Relaxed structures: amorphous SiO2/HfO2 with an oxide layer of 75% Cs and 25% B

Each slab has the added oxide between SiO2 below and HfO2 above. Learned potentials melted, quenched and relaxed it. DFT then relaxed only its middle, for up to 12 steps.

A slab (B2Cs6Hf24O102Si24), relaxed in r2SCAN:
158
Lattice="10.5 0 0 0 10.5 0 0 0 30" pbc="T T F"
O 7.487 4.775 5.178
O 4.785 4.361 5.287
O 6.222 2.207 5.45
O 2.153 3.563 5.647
O 9.976 4.324 5.611
O 9.567 6.902 5.643
Si 6.265 3.812 5.736
O 0.274 1.742 5.937
Si 8.825 5.439 5.941
O 1.538 8.068 5.863
O 9.984 9.557 6.032
O 6.051 10.086 6.01
O 8.296 1.01 6.104
Si 0.625 3.317 6.181
Si 3.409 4.463 6.17
O 2.889 5.972 6.192
O 4.306 8.141 6.267
Si 6.728 1.001 6.434
Si 10.488 8.053 6.381
Si 9.77 0.587 6.524
Si 2.859 7.511 6.631
Si 5.507 8.925 7.013
O 6.395 3.799 7.357
O 8.242 5.737 7.427
O 6.797 7.999 7.451
O 0.604 3.731 7.735
O 3.838 4.085 7.704
O 0.049 7.833 8.033
O 9.853 0.628 8.131
O 6.477 1.127 8.062
Si 7.15 6.618 8.244
O 2.609 7.785 8.215
O 4.895 9.647 8.331
Si 5.287 4.387 8.366
O 5.663 5.964 8.432
Si 1.296 8.203 9.063
Si 5.623 0.279 9.232
Si 0.863 3.403 9.256
O 1.355 1.849 9.399
Si 0.256 0.644 9.473
O 1.043 9.738 9.556
O 7.825 6.676 9.708
O 5.377 3.748 9.82
O 1.874 4.489 9.873
O 9.916 3.522 9.965
O 4.572 1.198 10.084
O 6.41 9.832 10.351
O 1.706 7.471 10.465
O 7.591 2.565 10.661
O 4.562 7.882 10.717
O 9.787 1.027 10.751
Si 9.171 2.534 11.007
Si 6.34 3.492 11.095
Si 7.725 6.264 11.271
Si 3.106 7.421 11.327
Si 2.319 4.516 11.436
Si 5.85 8.677 11.38
Si 4.114 1.844 11.548
O 3.035 3.068 11.631
O 6.775 4.968 11.611
O 3.257 5.832 11.729
O 9.164 5.88 11.891
O 6.996 7.604 11.88
O 5.463 2.597 12.13
O 3.513 0.636 12.429
O 1.024 4.681 12.366
O 9.367 3.204 12.467
O 2.883 8.454 12.57
Si 9.946 4.723 12.85
O 5.34 9.337 12.768
Si 3.789 9.714 13.233
O 9.841 5.139 14.35
Cs 0.343 7.763 14.504
Cs 5.552 6.798 14.803
O 3.549 9.747 14.77
Cs 1.873 4.738 16.725
Cs 1.349 0.05 16.78
Cs 8.348 4.621 16.793
O 5.337 5.129 16.93
Cs 5.661 10.083 16.855
O 7.604 7.817 17.484
O 10.102 7.797 17.474
O 0.15 2.54 17.561
O 3.98 6.96 17.705
B 4.964 5.988 17.843
B 8.858 8.156 17.878
O 5.575 6.063 19.188
O 8.857 8.824 19.166
O 1.863 8.777 19.285
O 5.366 0.949 19.438
O 1.949 1.031 19.427
O 8.772 1.039 19.426
Hf 0.083 2.364 19.425
O 2.08 3.54 19.366
O 8.675 3.532 19.401
O 1.786 6.252 19.401
O 5.339 8.642 19.417
O 5.36 3.421 19.47
O 8.877 6.314 19.509
Hf 3.498 7.593 19.637
Hf 0.168 7.521 19.665
Hf 7.095 7.559 19.685
Hf 3.631 2.332 19.917
Hf 7.097 2.323 19.919
Hf 1.864 4.887 20.918
Hf 8.874 4.9 20.939
Hf 5.352 10.081 20.939
Hf 1.823 10.178 20.915
Hf 8.909 10.216 20.925
O 0.123 3.819 20.975
Hf 5.379 4.882 20.951
O 0.077 8.993 21.067
O 7.184 9.028 21.093
O 3.568 9.055 21.137
O 3.639 3.767 21.335
O 7.094 3.761 21.332
O 3.687 6.306 21.255
O 7.016 6.31 21.346
O 0.106 1.012 21.362
O 3.624 1.036 21.442
O 7.108 1.026 21.442
O 0.142 6.305 21.395
O 1.865 5.148 23.062
O 5.367 5.145 23.06
O 8.862 5.147 23.059
O 1.869 10.398 23.066
O 5.362 10.396 23.059
O 8.864 10.396 23.062
O 1.864 2.426 23.258
O 5.362 2.424 23.259
O 8.864 2.423 23.256
O 1.865 7.676 23.256
O 5.365 7.673 23.254
O 8.865 7.675 23.256
Hf 0.114 1.313 23.547
Hf 3.613 1.311 23.548
Hf 7.112 1.311 23.544
Hf 0.114 6.563 23.544
Hf 3.614 6.561 23.542
Hf 7.114 6.561 23.543
Hf 1.864 3.899 24.646
Hf 5.364 3.899 24.647
Hf 8.863 3.899 24.644
Hf 1.866 9.147 24.648
Hf 5.365 9.148 24.644
Hf 8.865 9.148 24.647
O 0.111 5.195 25.017
O 3.615 5.194 25.018
O 7.114 5.196 25.02
O 0.113 10.444 25.022
O 3.617 10.443 25.024
O 7.111 10.445 25.019
O 0.113 2.754 25.071
O 3.612 2.752 25.073
O 7.114 2.753 25.069
O 0.115 8.002 25.071
O 3.616 8 25.069
O 7.115 8.002 25.068

A slab (B2Cs6Hf24O102Si24), relaxed in r2SCAN:
158
Lattice="10.5 0 0 0 10.5 0 0 0 30" pbc="T T F"
O 8.751 1.072 5.193
O 0.899 1.515 5.309
O 9.747 3.645 5.4
O 7.981 8.925 5.47
O 6.188 0.344 5.67
O 3.649 1.097 5.724
O 9.071 6.394 5.677
Si 9.928 2.061 5.78
Si 7.746 10.481 5.91
O 7.373 4.471 6.049
Si 8.949 4.845 6.182
Si 2.13 1.106 6.308
Si 8.864 7.868 6.352
O 10.311 8.581 6.431
Si 5.07 1.144 6.523
O 5.533 2.681 6.689
O 1.906 10.106 6.885
Si 6.373 3.944 7.2
O 9.815 1.931 7.409
O 2.064 2.247 7.441
O 8.029 0.079 7.516
O 5.334 5.141 7.54
Si 0.784 9.171 7.568
O 9.45 4.824 7.739
O 8.181 7.773 7.837
O 4.922 0.519 8.023
Si 9.256 0.728 8.348
O 1.421 7.861 8.253
O 7.304 3.575 8.493
O 10.433 10.126 8.58
O 3.167 4.187 8.69
Si 4.35 5.271 8.809
Si 2.384 2.801 8.905
O 3.718 6.763 8.889
Si 8.523 4.512 9.04
Si 2.276 7.243 9.449
Si 8.072 7.473 9.418
Si 4.611 0.854 9.568
O 7.932 5.893 9.592
O 3.226 1.674 9.691
O 8.736 1.244 9.769
O 1.092 3.016 9.814
O 5.248 4.959 10.102
O 9.377 8.078 10.213
O 5.728 1.805 10.256
O 9.293 3.959 10.335
O 1.639 5.98 10.258
O 6.775 8.009 10.267
O 4.468 10.019 10.474
O 2.341 8.403 10.566
Si 0.126 3.383 11.032
Si 8.812 1.21 11.386
Si 5.088 4.955 11.703
Si 9.348 8.663 11.737
O 10.134 2.056 11.837
Si 1.999 5.531 11.794
O 8.853 10.181 11.842
Si 5.935 2.038 11.856
Si 6.614 7.685 11.875
O 3.487 4.959 11.979
O 7.519 1.824 12.116
O 0.87 4.389 12.087
Si 1.932 8.396 12.127
Si 4.521 9.929 12.101
O 5.92 6.255 12.231
O 5.643 3.564 12.299
O 0.358 8.755 12.344
O 8.159 7.786 12.479
O 5.653 8.832 12.51
O 5.002 0.909 12.603
O 1.983 6.874 12.715
O 3.061 9.43 12.731
Cs 1.79 1.919 14.787
Cs 7.867 2.518 15.349
O 4.877 2.245 15.499
Cs 8.404 9.182 15.735
Cs 5.082 7.997 15.887
Cs 1.559 8.563 15.936
B 4.922 1.018 16.2
O 10.184 0.697 16.346
O 3.357 5.077 16.286
O 6.168 0.444 16.449
O 3.715 0.377 16.495
Cs 0.039 4.82 16.533
O 6.44 5.013 16.597
Hf 4.821 3.917 16.709
O 7.761 7.519 17.987
O 8.033 2.221 18.122
O 1.56 1.885 18.172
O 4.887 2.058 18.154
O 1.682 7.222 18.222
Hf 10.309 0.669 18.305
O 1.433 9.859 18.331
O 4.84 7.058 18.374
O 8.429 10.098 18.394
Hf 3.189 0.574 18.588
Hf 6.642 0.65 18.604
O 1.544 4.553 18.588
O 4.806 4.595 18.6
Hf 6.648 5.956 18.618
O 4.927 9.882 18.588
O 8.679 5.071 18.774
Hf 3.078 5.869 18.826
B 9.608 5.637 19.664
O 10.112 2.108 19.829
O 9.874 6.952 19.825
Hf 8.31 8.497 19.766
Hf 1.483 3.116 19.879
Hf 8.319 3.162 19.86
Hf 1.43 8.43 19.857
Hf 4.903 3.134 20.012
Hf 4.91 8.388 19.965
O 3.21 1.947 20.13
O 6.604 1.948 20.199
O 6.65 7.223 20.232
O 6.663 4.503 20.292
O 3.143 7.227 20.316
O 10.173 9.562 20.263
O 3.062 9.75 20.312
O 6.704 9.765 20.328
O 10.141 4.618 20.441
O 3.187 4.492 20.467
O 1.397 8.584 22.05
O 4.899 8.579 22.048
O 8.403 8.577 22.048
O 1.405 3.334 22.055
O 4.897 3.327 22.052
O 8.398 3.328 22.05
O 1.4 0.612 22.241
O 4.9 0.605 22.245
O 8.402 0.604 22.244
O 1.402 5.86 22.244
O 4.9 5.854 22.247
O 8.402 5.854 22.245
Hf 3.15 4.741 22.539
Hf 6.65 4.741 22.535
Hf 10.152 4.743 22.534
Hf 3.148 9.993 22.53
Hf 6.65 9.991 22.532
Hf 10.152 9.992 22.534
Hf 1.401 2.078 23.636
Hf 4.899 2.076 23.636
Hf 8.401 2.076 23.634
Hf 1.401 7.33 23.634
Hf 4.901 7.327 23.632
Hf 8.402 7.327 23.633
O 3.151 3.371 24.015
O 6.649 3.369 24.008
O 10.148 3.37 24.006
O 3.149 8.622 24.003
O 6.65 8.62 24.005
O 10.149 8.62 24.009
O 3.148 0.928 24.059
O 6.651 0.928 24.058
O 10.152 0.928 24.061
O 3.151 6.181 24.062
O 6.651 6.179 24.059
O 10.152 6.179 24.061

A slab (B2Cs6Hf24O102Si24), relaxed in r2SCAN:
158
Lattice="10.5 0 0 0 10.5 0 0 0 31" pbc="T T F"
O 8.5 3.417 5.346
O 6.526 1.433 5.864
Si 7.221 2.867 6.265
O 3.839 0.305 6.434
O 5.876 3.805 6.478
Si 9.366 3.855 6.735
Si 5.399 0.698 6.83
O 9.153 5.465 6.888
O 0.466 3.497 6.955
O 6.089 9.77 7.098
O 1.533 9.385 7.285
Si 2.679 0.043 7.582
O 8.234 2.994 7.618
O 3.312 3.668 7.578
O 7.688 7.738 7.676
O 1.906 1.447 7.813
Si 4.943 3.433 7.789
Si 1.785 3.06 7.88
O 5.182 1.82 8.021
Si 8.811 6.591 8.008
O 10.291 7.312 8.201
Si 6.584 8.789 8.265
Si 1.046 8.331 8.464
O 2.461 7.602 8.907
O 5.242 8.067 8.888
O 3.459 9.999 8.928
O 5.672 4.279 8.969
O 8.081 5.749 9.206
O 7.314 9.8 9.314
O 1.367 3.552 9.377
Si 3.756 8.474 9.459
O 0.505 9.265 9.678
Si 6.847 4.941 9.882
O 3.366 2.916 10.841
O 5.977 5.971 10.81
Si 1.931 3.799 10.891
Si 7.601 9.918 10.88
O 7.594 3.952 10.964
O 3.725 8.363 11.082
Si 10.416 9.066 11.142
O 8.799 8.88 11.215
O 8.019 0.851 11.536
O 2.149 5.2 11.522
O 6.223 9.555 11.649
O 1.028 2.797 11.927
O 0.492 7.764 11.898
O 0.357 10.385 11.971
O 4.945 1.401 12.185
Si 4.117 2.804 12.242
Si 5.654 5.577 12.337
O 5.004 4.122 12.547
Si 8.07 4.192 12.509
O 9.553 4.758 12.738
Si 3.931 8.088 12.652
Si 5.494 0.012 12.759
O 4.949 6.865 13.023
Si 7.965 1.193 13.138
O 7.076 5.359 13.117
O 7.906 2.782 13.314
Si 1.015 7.691 13.417
O 4.429 9.475 13.387
Si 1.512 2.685 13.454
O 3.136 2.731 13.544
O 2.613 7.724 13.494
Si 0.2 0.052 13.566
O 6.663 0.45 13.813
O 9.175 0.471 13.931
O 1.141 1.222 14.114
Si 10.199 4.971 14.242
O 0.474 6.439 14.233
O 0.468 9.063 14.202
O 0.893 3.841 14.414
Cs 7.968 7.602 14.768
O 9.142 5.003 15.392
Cs 3.382 5.512 15.845
Cs 7.089 3.615 17.362
Cs 0.368 3.588 17.51
Cs 0.729 9.752 17.503
Cs 6.488 9.83 17.567
O 8.919 1.427 18.234
O 4.924 6.932 18.184
O 2.433 6.964 18.243
O 2.44 1.64 18.323
O 4.934 1.681 18.312
B 3.695 7.328 18.633
B 3.681 2.034 18.696
O 3.738 8.08 19.833
O 3.678 2.811 19.917
O 0.07 7.927 20.02
O 7.288 7.942 20.01
O 0.271 0.158 20.121
O 7.091 0.173 20.128
Hf 8.926 1.478 20.147
O 0.229 2.671 20.097
O 7.13 2.697 20.067
O 0.136 5.424 20.09
O 7.235 5.437 20.078
O 3.679 5.565 20.236
O 3.693 0.282 20.3
Hf 1.812 6.699 20.347
Hf 5.548 6.71 20.349
Hf 1.868 1.462 20.468
Hf 5.498 1.489 20.469
Hf 8.929 6.749 20.554
Hf 0.172 4.03 21.634
Hf 7.193 4.042 21.623
Hf 3.678 4.138 21.646
Hf 0.159 9.332 21.632
Hf 3.694 9.332 21.644
Hf 7.208 9.336 21.636
O 1.962 8.171 21.726
O 8.925 2.963 21.793
O 5.423 8.167 21.755
O 1.993 2.934 21.876
O 5.375 2.943 21.878
O 8.935 0.158 22.008
O 8.929 8.141 21.976
O 1.895 0.172 22.119
O 5.477 0.182 22.119
O 1.88 5.464 22.059
O 5.487 5.47 22.052
O 8.932 5.458 22.107
O 0.185 4.304 23.759
O 3.683 4.297 23.761
O 7.179 4.301 23.764
O 3.684 9.549 23.752
O 0.184 9.554 23.76
O 7.184 9.552 23.756
O 0.185 1.58 23.946
O 7.186 1.58 23.949
O 3.683 6.823 23.948
O 3.685 1.575 23.954
O 0.183 6.831 23.957
O 7.185 6.827 23.951
Hf 1.934 0.463 24.238
Hf 5.436 0.462 24.238
Hf 8.935 0.463 24.239
Hf 1.931 5.712 24.243
Hf 5.434 5.708 24.242
Hf 8.935 5.715 24.244
Hf 0.186 3.047 25.341
Hf 3.685 3.046 25.345
Hf 7.185 3.046 25.344
Hf 0.185 8.301 25.345
Hf 3.685 8.296 25.336
Hf 7.185 8.299 25.339
O 1.931 4.339 25.717
O 5.43 4.341 25.721
O 8.936 4.339 25.715
O 1.937 9.591 25.711
O 5.434 9.591 25.71
O 8.934 9.593 25.712
O 1.933 1.897 25.767
O 5.437 1.899 25.766
O 8.935 1.898 25.767
O 5.434 7.15 25.762
O 1.936 7.15 25.768
O 8.932 7.151 25.773

A slab (B2Cs6Hf24O102Si24), relaxed in r2SCAN:
158
Lattice="10.5 0 0 0 10.5 0 0 0 30" pbc="T T F"
O 1.021 2.878 5.34
O 8.848 3.365 5.32
O 9.662 0.844 5.471
O 3.728 3.622 5.506
O 1.872 5.429 5.527
O 8.555 5.945 5.55
O 8.934 8.699 5.468
O 5.6 1.878 5.809
O 6.349 4.383 5.802
Si 10.038 2.383 5.86
Si 2.183 3.877 5.936
Si 7.954 4.515 6.066
O 3.03 7.819 6.154
Si 8.817 10.15 6.203
Si 5.149 3.364 6.254
Si 9.135 7.288 6.269
O 4.617 9.996 6.323
O 7.244 10.468 6.319
O 0.26 7.228 6.447
Si 1.817 6.752 6.482
Si 5.798 0.552 6.699
Si 4.233 8.568 6.989
O 5.679 7.827 7.184
O 10.024 2.492 7.488
O 2.139 3.711 7.557
O 8.223 7.359 7.628
O 8.171 4.303 7.682
O 9.385 9.998 7.704
O 4.959 3.397 7.882
O 2.187 6.271 7.994
O 5.723 0.973 8.281
Si 9.48 3.697 8.43
Si 6.803 7.678 8.353
O 0.044 4.913 8.533
O 3.749 8.803 8.503
O 1.15 9.013 8.501
Si 1.66 4.864 8.589
Si 10.202 9.527 8.985
Si 5.271 2.364 9.063
O 6.895 9.093 9.142
O 6.449 6.557 9.453
Si 2.49 9.034 9.498
O 9.139 2.865 9.797
O 10.45 0.361 9.86
O 3.931 2.326 9.949
O 2.359 4.598 10.011
O 9.32 8.606 10.01
O 6.343 3.045 10.084
O 2.372 10.442 10.25
Si 7.853 9.223 10.431
O 2.572 7.859 10.64
O 1.459 2.301 10.654
Si 2.77 3.175 10.69
O 7.948 0.303 10.844
Si 8.93 1.729 10.998
Si 1.059 0.775 11.073
Si 6.384 6.686 11.069
Si 6.759 3.619 11.547
O 7.282 8.062 11.494
O 7.032 5.253 11.58
O 4.903 6.88 11.615
O 10.142 1.321 11.963
O 8.01 2.694 12
Si 3.44 7.554 12.029
O 3.173 3.493 12.229
O 1.673 0.204 12.539
Cs 10.397 6.777 12.498
O 3.897 9.059 12.597
O 4.247 1.113 12.676
O 5.699 3.329 12.731
Si 3.173 10.432 13.02
Si 4.263 2.695 13.128
O 2.663 6.734 13.104
Cs 7.006 0.181 13.735
O 3.104 0.006 14.684
O 3.992 2.783 14.682
Cs 1.687 4.582 15.106
O 10.097 6.728 15.485
O 1.154 9.378 15.698
B 2.342 9.963 15.744
O 6.005 1.347 16.139
Cs 4.979 7.051 16.173
Hf 4.137 1.523 16.332
Cs 7.823 3.675 16.301
Hf 0.498 7.733 16.754
O 3.071 10.242 16.881
O 2.86 2.828 17.136
O 2.205 6.872 17.089
Cs 8.081 10.295 17.498
O 6.438 5.307 18.384
O 9.658 7.646 18.351
O 4.432 1.245 18.581
O 6.817 8.095 18.552
O 1.411 4.838 18.688
O 9.048 2.086 18.825
O 3.891 4.929 18.792
O 4.095 8.315 18.768
Hf 2.7 3.221 19.047
O 8.869 4.535 19.019
Hf 7.878 6.504 19.045
O 1.52 8.761 19.014
Hf 3.037 10.123 18.971
Hf 2.721 6.615 19.058
O 1.645 1.094 19.171
B 8.407 3.183 19.557
O 6.941 3.003 19.85
Hf 5.428 4.934 20.108
Hf 10.461 1.498 20.191
Hf 0.102 4.863 20.215
Hf 0.002 8.24 20.196
Hf 5.602 8.387 20.163
O 6.562 10.219 20.2
Hf 5.611 1.405 20.251
O 1.213 3.155 20.503
O 1.284 6.619 20.473
O 4.218 3.115 20.612
O 6.651 6.582 20.627
O 9.736 10.109 20.567
O 4.127 6.606 20.678
O 9.27 6.622 20.683
O 4.026 10.177 20.718
O 9.214 3.165 20.809
O 0.023 1.384 22.343
O 0.023 4.879 22.346
O 0.023 8.385 22.344
O 5.276 1.387 22.362
O 5.274 4.886 22.361
O 5.276 8.381 22.361
O 2.748 1.383 22.549
O 7.994 1.38 22.546
O 7.994 4.882 22.54
O 7.995 8.38 22.537
O 2.749 4.88 22.552
O 2.75 8.385 22.551
Hf 3.865 3.131 22.847
Hf 9.112 3.132 22.824
Hf 3.866 6.633 22.845
Hf 9.114 6.631 22.824
Hf 3.864 10.134 22.844
Hf 9.112 10.131 22.823
Hf 1.271 1.381 23.932
Hf 6.53 1.379 23.944
Hf 1.275 4.878 23.934
Hf 6.531 4.881 23.941
Hf 1.275 8.382 23.932
Hf 6.532 8.378 23.939
O 5.236 3.135 24.321
O 10.481 3.131 24.299
O 5.235 6.633 24.321
O 10.482 6.632 24.299
O 5.235 10.134 24.316
O 10.479 10.137 24.298
O 2.423 3.129 24.369
O 7.679 3.132 24.357
O 2.421 6.631 24.361
O 7.679 6.631 24.355
O 2.42 10.132 24.365
O 7.678 10.125 24.358

A slab (B2Cs6Hf24O102Si24), relaxed in r2SCAN:
158
Lattice="10.5 0 0 0 10.5 0 0 0 30" pbc="T T F"
O 0.058 4.29 5.107
O 0.013 8.662 5.099
O 9.067 2.102 5.215
O 8.322 10.027 5.177
O 1.52 6.485 5.349
O 8.272 7.332 5.372
O 2.578 8.879 5.438
O 6.614 1.457 5.496
O 2.605 4.09 5.472
O 8.034 4.657 5.569
Si 9.034 8.709 5.748
Si 9.26 3.594 5.776
Si 1.323 4.971 5.846
Si 1.286 8.006 5.827
Si 8.101 0.973 5.851
O 4.821 10.1 5.862
O 4.25 2.17 5.956
O 4.728 7.453 5.993
O 4.949 4.838 6.294
Si 3.943 8.838 6.289
Si 5.319 1.043 6.352
Si 3.852 3.66 6.384
Si 8.076 6.075 6.376
Si 5.199 6.271 6.999
O 6.773 6.34 7.26
O 9.481 3.463 7.393
O 1.049 8.034 7.439
O 9.126 8.83 7.373
O 8.233 0.871 7.474
O 1.112 4.947 7.474
O 9.29 6.03 7.457
O 5.707 0.946 7.942
O 3.523 3.583 7.944
O 3.565 8.89 7.868
Si 10.117 4.784 8.097
O 4.507 6.543 8.446
Si 10.39 8.672 8.375
Si 7.152 0.854 8.693
O 1.491 1.993 8.721
O 0.347 10.107 8.941
Si 3.844 7.899 9.09
Si 2.741 2.961 9.213
O 10.058 7.703 9.617
Si 0.755 0.949 9.72
O 7.389 2.148 9.666
O 10.015 4.675 9.664
O 7.376 10.073 9.701
O 3.806 1.916 9.921
O 2.558 7.527 9.97
O 4.857 8.699 10.063
O 9.915 1.63 10.304
O 2.367 4.026 10.33
Cs 5.515 4.544 10.789
Si 8.488 2.051 10.887
O 1.764 0.619 10.95
Si 9.914 7.625 11.228
Si 3.179 1.367 11.331
Si 9.774 4.641 11.263
Si 7.627 9.837 11.322
O 8.555 3.546 11.533
O 9.278 6.165 11.63
Si 2.437 7.273 11.591
O 8.862 8.815 11.628
Si 4.717 9.231 11.596
O 4.213 0.24 11.861
O 7.973 0.85 11.879
O 2.793 5.767 11.938
O 0.89 7.739 11.924
O 0.536 4.146 12.059
O 6.295 9.23 12.055
Si 2.193 4.171 12.227
O 2.974 2.629 12.293
O 3.622 8.221 12.279
O 2.26 4.361 13.834
Cs 6.075 6.539 14.461
B 2.69 4.294 15.165
O 4.033 4.271 15.425
Cs 7.781 2.093 15.476
O 1.712 4.321 16.105
O 7.009 8.303 16.399
Cs 10.228 6.665 16.484
Cs 4.055 9.274 16.518
O 7.101 5.002 16.721
O 5.071 6.565 17.085
Hf 5.022 4.551 17.227
O 6.729 0.032 17.309
B 7.372 9.327 17.26
O 9.544 3.311 17.43
O 6.112 2.789 17.679
O 2.413 2.042 17.832
Cs 0.671 10.093 17.753
Hf 0.962 3.531 17.851
O 2.136 7.732 17.942
Hf 6.902 6.833 18.047
O 8.345 8.932 18.151
Hf 7.843 3.897 18.604
O 3.521 4.691 18.659
O 8.556 5.843 18.757
O 0.795 5.261 18.889
Hf 6.083 1.11 19.034
O 6.052 5.148 18.995
O 4.61 10.105 19.225
O 7.926 1.874 19.284
Hf 2.487 6.446 19.253
O 0.813 2.571 19.666
Hf 2.799 1.971 19.815
O 6.668 7.851 19.81
O 4.765 2.421 19.885
O 9.771 10.472 20.006
O 9.782 7.638 20.147
O 9.116 3.893 20.306
O 4.207 6.839 20.341
Hf 8.502 9.019 20.274
Hf 9.587 1.871 20.482
Hf 4.757 4.596 20.481
Hf 9.973 5.741 20.491
Hf 5.018 8.777 20.638
O 6.683 10.308 20.767
O 2.293 0.45 20.869
O 6.597 3.828 20.918
O 1.504 6.632 21.035
O 2.889 3.707 21.121
O 8.489 1.32 22.098
O 0.514 1.774 22.211
O 3.682 9.232 22.209
O 0.299 4.916 22.344
O 8.592 6.041 22.424
O 5.175 5.255 22.541
O 8.764 8.872 22.48
O 6.08 8.629 22.622
Hf 1.969 0.079 22.822
Hf 1.683 3.424 22.786
Hf 6.667 3.736 22.807
Hf 7.109 10.475 22.889
O 5.972 1.815 22.962
Hf 1.575 6.685 23.043
O 1.117 8.654 23.158
O 2.996 1.974 23.313
Hf 7.247 7.158 23.569
Hf 9.666 1.66 23.732
O 2.611 4.88 23.792
O 8.3 3.155 23.854
Hf 9.455 4.968 23.949
Hf 4.455 8.795 24.025
Hf 9.839 8.938 24.191
O 0.487 0.21 24.342
O 7.177 5.231 24.256
O 3.158 7.208 24.251
O 8.489 0.116 24.397
Hf 4.582 1.565 24.395
O 0.263 3.348 24.375
Hf 4.465 5.468 24.355
O 0.038 6.628 24.435
O 5.773 10.376 24.515
O 3.26 10.357 24.555
O 5.543 7.181 24.788
O 4.912 3.515 24.87
O 8.306 7.916 24.962

A slab (B2Cs6Hf24O102Si24), relaxed in r2SCAN:
158
Lattice="10.5 0 0 0 10.5 0 0 0 30" pbc="T T F"
O 4.976 3.59 5.297
O 7.311 4.863 5.349
O 5.118 6.359 5.358
O 6.064 8.851 5.41
O 5.819 0.955 5.499
O 8.28 0.032 5.63
O 8.697 2.614 5.603
O 0.345 1.408 5.676
O 3.318 1.573 5.776
Si 5.746 4.946 5.814
Si 4.845 2.131 6.049
O 3.46 8.271 6.013
Si 6.719 10.214 6.034
O 9.864 5.05 6.107
Si 5.002 7.804 6.087
Si 9.296 1.217 6.179
Si 8.514 4.124 6.161
Si 1.825 1.175 6.354
O 1.703 10.051 6.359
O 1.164 7.209 6.564
Si 2.095 8.552 6.839
Si 0.31 5.913 7.138
O 5.679 4.941 7.446
O 1.847 2.175 7.642
O 5.481 2.404 7.559
O 7.958 3.794 7.658
O 5.318 7.782 7.687
O 6.62 9.999 7.672
O 9.252 0.925 7.809
O 1.253 4.799 7.871
Si 6.4 3.652 8.13
O 9.771 6.56 8.164
O 2.117 8.838 8.438
Si 1.799 3.466 8.62
Si 5.643 9.071 8.621
O 8.858 8.914 8.838
O 4.357 10.012 8.938
Si 8.829 0.045 9.134
O 3.218 3.874 9.32
Si 9.432 7.494 9.428
O 6.382 3.755 9.687
Si 2.952 9.653 9.651
O 7.463 0.681 9.834
O 0.884 2.859 9.835
O 6.041 8.499 10.073
O 2.185 0.494 10.192
O 9.907 0.124 10.343
O 8.238 6.804 10.309
O 0.304 7.375 10.37
Si 1.531 1.814 10.923
Si 3.166 4.152 10.932
O 3.545 8.893 10.991
Si 6.116 3.844 11.236
O 9.931 5.073 11.244
O 2.135 5.4 11.155
Si 6.952 0.914 11.375
Si 0.699 6.131 11.375
O 4.644 4.471 11.535
Si 5.181 8.82 11.462
O 2.688 2.756 11.631
Si 8.492 5.811 11.559
O 6.265 2.341 11.769
O 5.813 10.347 11.807
O 7.253 4.808 11.869
Si 9.841 0.273 11.992
O 0.513 1.452 12.127
O 8.309 0.882 12.282
O 5.37 7.919 12.727
O 0.665 6.592 12.934
O 8.753 6.583 12.966
O 10.1 9.603 12.985
B 9.975 6.291 13.656
Cs 2.327 9.814 14.165
Cs 7.404 9.472 14.379
Cs 6.347 5.803 14.643
O 9.987 5.741 14.833
Cs 2.574 5.86 15.156
Cs 9.576 2.974 15.59
O 4.575 2.543 15.865
B 5.861 2.558 16.393
O 6.55 1.348 16.532
O 1.727 1.101 16.742
O 6.441 3.76 16.762
Cs 9.967 7.72 16.78
O 2.537 8.123 16.863
Hf 3.12 2.449 17.26
O 1.978 4.014 17.289
O 9.382 0.532 17.362
Hf 7.613 0.637 18.098
Si 3.238 8.508 18.219
O 4.857 8.589 18.199
Hf 0.717 0.687 18.403
O 4.702 2.845 18.551
O 7.556 5.978 18.622
O 7.59 9.153 18.636
O 5.011 5.845 18.722
O 7.517 2.499 18.834
Hf 6.365 4.22 18.82
O 10.369 5.64 18.816
O 10.261 2.47 18.908
O 2.56 9.898 18.915
O 0.086 9.265 19.001
Hf 1.034 4.077 19.121
O 2.286 2.021 19.185
Hf 6.326 7.563 19.177
O 2.756 7.521 19.579
O 8.29 0.606 20.205
O 2.561 4.43 20.304
Hf 9.023 5.852 20.275
Hf 9.007 9.258 20.332
Hf 3.972 2.369 20.385
Hf 8.858 2.576 20.396
Hf 3.902 5.899 20.371
O 7.776 4.279 20.479
Hf 1.555 9.062 20.489
O 7.954 7.579 20.594
O 0.446 0.309 20.825
O 5.053 0.863 20.824
O 5.144 4.114 20.776
O 10.308 4.094 20.888
O 5.265 7.408 20.853
O 0.088 7.706 20.907
O 3.942 2.355 22.494
O 9.193 2.351 22.493
O 3.944 5.848 22.489
O 9.191 5.853 22.489
O 3.942 9.364 22.486
O 9.19 9.363 22.485
O 1.217 2.353 22.692
O 6.467 2.35 22.683
O 6.466 5.846 22.69
O 1.214 5.85 22.686
O 6.464 9.35 22.686
O 1.215 9.355 22.683
Hf 0.099 0.603 22.977
Hf 5.348 0.6 22.975
Hf 0.101 4.1 22.981
Hf 5.349 4.097 22.98
Hf 0.102 7.603 22.973
Hf 5.354 7.598 22.976
Hf 7.932 2.348 24.075
Hf 2.685 2.352 24.08
Hf 7.937 5.847 24.074
Hf 2.687 5.85 24.072
Hf 2.686 9.355 24.07
Hf 7.937 9.352 24.072
O 3.975 0.603 24.448
O 9.224 0.6 24.45
O 9.224 4.102 24.449
O 3.978 7.604 24.442
O 9.229 7.604 24.442
O 1.533 0.6 24.504
O 6.781 0.6 24.501
O 1.536 4.104 24.506
O 3.977 4.102 24.452
O 6.785 4.096 24.505
O 1.54 7.603 24.495
O 6.79 7.598 24.501
